Relaxed structures: Fm-3m AgBr(100) on Fm-3m ScN(100)

5 cells of AgBr(100) on 8 of ScN(100), with [031] along [001]; the film is strained by −0.8% and −0.8% in the plane and +1.0% along its normal. The learned potential PET-MAD placed the film on the substrate, for up to three pairs of terminations. DFT then relaxed up to 6 Å on each side of the interface, with the rest of the substrate held and the rest of the film rigid, and the same atoms of each slab alone.

The interface (40 Ag, 40 Br, 80 N and 80 Sc atoms), relaxed in r2SCAN+rVV10:
240
Lattice="6.3688 6.3688 0 -6.3688 6.3688 0 0 0 57.6" pbc="T T F"
N -3.184 3.183 6.98
N 0 3.183 6.98
Sc -1.592 4.775 7.007
Sc 1.592 4.775 7.007
N -3.184 6.367 6.98
N 0 6.367 6.98
N 3.185 6.367 6.98
Sc -4.777 7.96 7.007
Sc -1.592 7.96 7.007
Sc 1.592 7.96 7.007
Sc 4.777 7.96 7.007
N -3.184 9.552 6.98
N 0 9.552 6.98
Sc -1.592 11.144 7.007
Sc 1.592 11.144 7.007
N 0 12.736 6.98
N 1.591 1.591 9.164
Sc -3.182 3.185 9.18
Sc 0.003 3.185 9.18
N -1.594 4.775 9.164
N 1.591 4.775 9.164
N 4.775 4.775 9.164
Sc -6.366 6.369 9.18
Sc -3.182 6.369 9.18
Sc 0.003 6.369 9.18
Sc 3.187 6.369 9.18
N -1.594 7.96 9.164
N 1.591 7.96 9.164
N 4.775 7.96 9.164
Sc -3.182 9.553 9.18
Sc 0.003 9.553 9.18
N 1.591 11.144 9.164
N 0 0 11.399
Sc -1.592 1.592 11.399
Sc 1.592 1.592 11.399
N -3.184 3.184 11.399
N 0 3.184 11.399
N 3.184 3.184 11.399
Sc -4.777 4.777 11.399
Sc -1.592 4.777 11.399
Sc 1.592 4.777 11.399
Sc 4.777 4.777 11.399
N -3.184 6.369 11.399
N 0 6.369 11.399
N 3.184 6.369 11.399
Sc -1.592 7.961 11.399
Sc 1.592 7.961 11.399
N 0 9.553 11.399
Sc 0 0 13.651
N -1.592 1.592 13.651
N 1.592 1.592 13.651
Sc -3.184 3.184 13.651
Sc 0 3.184 13.651
Sc 3.184 3.184 13.651
N -4.777 4.777 13.651
N -1.592 4.777 13.651
N 1.592 4.777 13.651
N 4.777 4.777 13.651
Sc -3.184 6.369 13.651
Sc 0 6.369 13.651
Sc 3.184 6.369 13.651
N -1.592 7.961 13.651
N 1.592 7.961 13.651
Sc 0 9.553 13.651
N 0 0 15.903
Sc -1.592 1.592 15.903
Sc 1.592 1.592 15.903
N -3.184 3.184 15.903
N 0 3.184 15.903
N 3.184 3.184 15.903
Sc -4.777 4.777 15.903
Sc -1.592 4.777 15.903
Sc 1.592 4.777 15.903
Sc 4.777 4.777 15.903
N -3.184 6.369 15.903
N 0 6.369 15.903
N 3.184 6.369 15.903
Sc -1.592 7.961 15.903
Sc 1.592 7.961 15.903
N 0 9.553 15.903
Sc 0 0 18.154
N -1.592 1.592 18.154
N 1.592 1.592 18.154
Sc -3.184 3.184 18.154
Sc 0 3.184 18.154
Sc 3.184 3.184 18.154
N -4.777 4.777 18.154
N -1.592 4.777 18.154
N 1.592 4.777 18.154
N 4.777 4.777 18.154
Sc -3.184 6.369 18.154
Sc 0 6.369 18.154
Sc 3.184 6.369 18.154
N -1.592 7.961 18.154
N 1.592 7.961 18.154
Sc 0 9.553 18.154
N 0 0 20.406
Sc -1.592 1.592 20.406
Sc 1.592 1.592 20.406
N -3.184 3.184 20.406
N 0 3.184 20.406
N 3.184 3.184 20.406
Sc -4.777 4.777 20.406
Sc -1.592 4.777 20.406
Sc 1.592 4.777 20.406
Sc 4.777 4.777 20.406
N -3.184 6.369 20.406
N 0 6.369 20.406
N 3.184 6.369 20.406
Sc -1.592 7.961 20.406
Sc 1.592 7.961 20.406
N 0 9.553 20.406
Sc 0.003 0.004 22.641
N 1.59 1.591 22.631
Sc -3.181 3.189 22.647
Sc -0.003 3.189 22.648
Sc 3.182 3.182 22.64
N -1.593 4.776 22.646
N 1.59 4.776 22.639
N 4.777 4.778 22.63
Sc -3.179 6.367 22.648
Sc -0.003 6.366 22.647
Sc 3.18 6.371 22.641
N -1.59 7.959 22.638
N 1.595 7.965 22.632
Sc 0.002 9.55 22.641
N -1.594 1.596 22.656
N -4.772 4.779 22.656
N -0.002 0.003 24.886
Sc -1.595 1.611 24.884
Sc 1.597 1.598 24.882
N -3.178 3.194 24.921
N -0.009 3.186 24.907
Sc -4.759 4.78 24.884
Sc -1.588 4.78 24.931
Sc 1.575 4.774 24.881
Sc 4.772 4.773 24.859
N -3.178 6.364 24.904
N 0 6.364 24.894
N 3.184 6.373 24.882
Sc -1.591 7.946 24.88
Sc 1.591 7.961 24.882
N -3.185 9.55 24.875
N 0.007 9.56 24.882
N 1.593 1.595 27.017
N 4.763 4.768 27.011
Sc 3.159 6.328 27.043
Sc 6.356 6.367 27.027
N 1.6 7.979 27.019
Sc -0.035 9.538 27.044
Sc 0.066 3.179 27.147
N -4.794 4.795 27.107
N -1.583 4.783 27.112
N 1.616 4.766 27.058
Sc -3.182 6.436 27.143
Sc 0.034 6.403 27.138
N 4.766 7.938 27.112
N -1.573 7.986 27.054
Sc 3.149 9.523 27.139
Sc -3.173 9.561 27.055
Ag 4.721 7.594 29.335
Ag 1.271 11.314 29.325
Ag -1.517 4.796 29.373
Br 0.584 6.638 29.994
Br 0.403 2.857 30.146
Br -3.219 6.958 30.054
Br 2.864 9.389 30.312
Br -1.238 11.429 30.407
Ag 2.374 4.764 30.637
Ag -1.224 8.658 30.646
Ag 0.016 2.287 33.011
Ag -2.477 7.345 33.048
Br 2.657 3.541 33.093
Br -1.136 4.891 33.1
Br -5.019 6.165 33.141
Ag 1.337 6.174 33.061
Br 3.824 7.409 33.143
Br 0.054 8.733 33.106
Ag 2.659 10.035 33.112
Ag -1.18 11.319 33.252
Br 0.052 2.329 35.995
Ag 2.599 3.603 35.995
Ag -1.222 4.876 35.995
Ag -5.043 6.15 35.995
Br 1.326 6.15 35.995
Br -2.496 7.424 35.995
Ag 3.873 7.424 35.995
Ag 0.052 8.698 35.995
Br 2.599 9.971 35.995
Br -1.222 11.245 35.995
Ag 0.052 2.329 38.893
Br 2.599 3.603 38.893
Br -1.222 4.876 38.893
Br -5.043 6.15 38.893
Ag 1.326 6.15 38.893
Ag -2.496 7.424 38.893
Br 3.873 7.424 38.893
Br 0.052 8.698 38.893
Ag 2.599 9.971 38.893
Ag -1.222 11.245 38.893
Br 0.052 2.329 41.792
Ag 2.599 3.603 41.792
Ag -1.222 4.876 41.792
Ag -5.043 6.15 41.792
Br 1.326 6.15 41.792
Br -2.496 7.424 41.792
Ag 3.873 7.424 41.792
Ag 0.052 8.698 41.792
Br 2.599 9.971 41.792
Br -1.222 11.245 41.792
Ag 0.052 2.329 44.69
Br 2.599 3.603 44.69
Br -1.222 4.876 44.69
Br -5.043 6.15 44.69
Ag 1.326 6.15 44.69
Ag -2.496 7.424 44.69
Br 3.873 7.424 44.69
Br 0.052 8.698 44.69
Ag 2.599 9.971 44.69
Ag -1.222 11.245 44.69
Br 0.062 2.344 47.524
Br 1.336 6.165 47.524
Br -2.485 7.439 47.524
Br 2.61 9.986 47.524
Br -1.212 11.26 47.524
Ag 2.607 3.615 47.75
Ag -1.214 4.889 47.75
Ag -5.036 6.162 47.75
Ag 3.881 7.436 47.75
Ag 0.059 8.71 47.75
Ag 0.06 2.349 50.306
Ag 1.333 6.171 50.306
Ag -2.488 7.444 50.306
Ag 2.607 9.992 50.306
Ag -1.214 11.266 50.306
Br 2.607 3.625 50.634
Br -1.214 4.899 50.634
Br -5.036 6.173 50.634
Br 3.88 7.447 50.634
Br 0.059 8.72 50.634

The strained slab of Fm-3m AgBr(100) alone (40 Ag and 40 Br atoms), relaxed in r2SCAN+rVV10:
80
Lattice="6.3688 6.3688 0 -6.3688 6.3688 0 0 0 34.56" pbc="T T F"
Br -0.587 2.503 7.019
Br 4.517 5.043 7.039
Br 0.683 6.321 7.004
Br -3.141 7.602 6.995
Br 1.972 10.138 7.038
Ag 1.846 3.82 7.475
Ag -1.975 5.1 7.478
Ag -5.79 6.369 7.473
Ag 3.122 7.628 7.477
Ag -0.698 8.903 7.472
Ag 0.07 2.263 9.831
Ag 1.355 6.079 9.814
Ag -2.468 7.353 9.794
Ag 2.616 9.909 9.865
Ag -1.201 11.178 9.87
Br 2.601 3.536 10.128
Br -1.214 4.82 10.128
Br -5.037 6.096 10.129
Br 3.873 7.366 10.131
Br 0.051 8.63 10.129
Br 0.016 2.28 12.96
Ag 2.563 3.554 12.96
Ag -1.258 4.828 12.96
Ag -5.079 6.102 12.96
Br 1.289 6.102 12.96
Br -2.532 7.375 12.96
Ag 3.837 7.375 12.96
Ag 0.016 8.649 12.96
Br 2.563 9.923 12.96
Br -1.258 11.197 12.96
Ag 0.016 2.28 15.858
Br 2.563 3.554 15.858
Br -1.258 4.828 15.858
Br -5.079 6.102 15.858
Ag 1.289 6.102 15.858
Ag -2.532 7.375 15.858
Br 3.837 7.375 15.858
Br 0.016 8.649 15.858
Ag 2.563 9.923 15.858
Ag -1.258 11.197 15.858
Br 0.016 2.28 18.756
Ag 2.563 3.554 18.756
Ag -1.258 4.828 18.756
Ag -5.079 6.102 18.756
Br 1.289 6.102 18.756
Br -2.532 7.375 18.756
Ag 3.837 7.375 18.756
Ag 0.016 8.649 18.756
Br 2.563 9.923 18.756
Br -1.258 11.197 18.756
Ag 0.016 2.28 21.655
Br 2.563 3.554 21.655
Br -1.258 4.828 21.655
Br -5.079 6.102 21.655
Ag 1.289 6.102 21.655
Ag -2.532 7.375 21.655
Br 3.837 7.375 21.655
Br 0.016 8.649 21.655
Ag 2.563 9.923 21.655
Ag -1.258 11.197 21.655
Br 0.026 2.295 24.489
Br 1.3 6.117 24.489
Br -2.522 7.39 24.489
Br 2.573 9.938 24.489
Br -1.248 11.212 24.489
Ag 2.571 3.566 24.715
Ag -1.251 4.84 24.715
Ag -5.072 6.114 24.715
Ag 3.844 7.388 24.715
Ag 0.023 8.662 24.715
Ag 0.023 2.301 27.27
Ag 1.297 6.122 27.27
Ag -2.524 7.396 27.27
Ag 2.571 9.943 27.27
Ag -1.251 11.217 27.27
Br 2.571 3.577 27.598
Br -1.251 4.851 27.598
Br -5.072 6.124 27.598
Br 3.844 7.398 27.598
Br 0.023 8.672 27.598
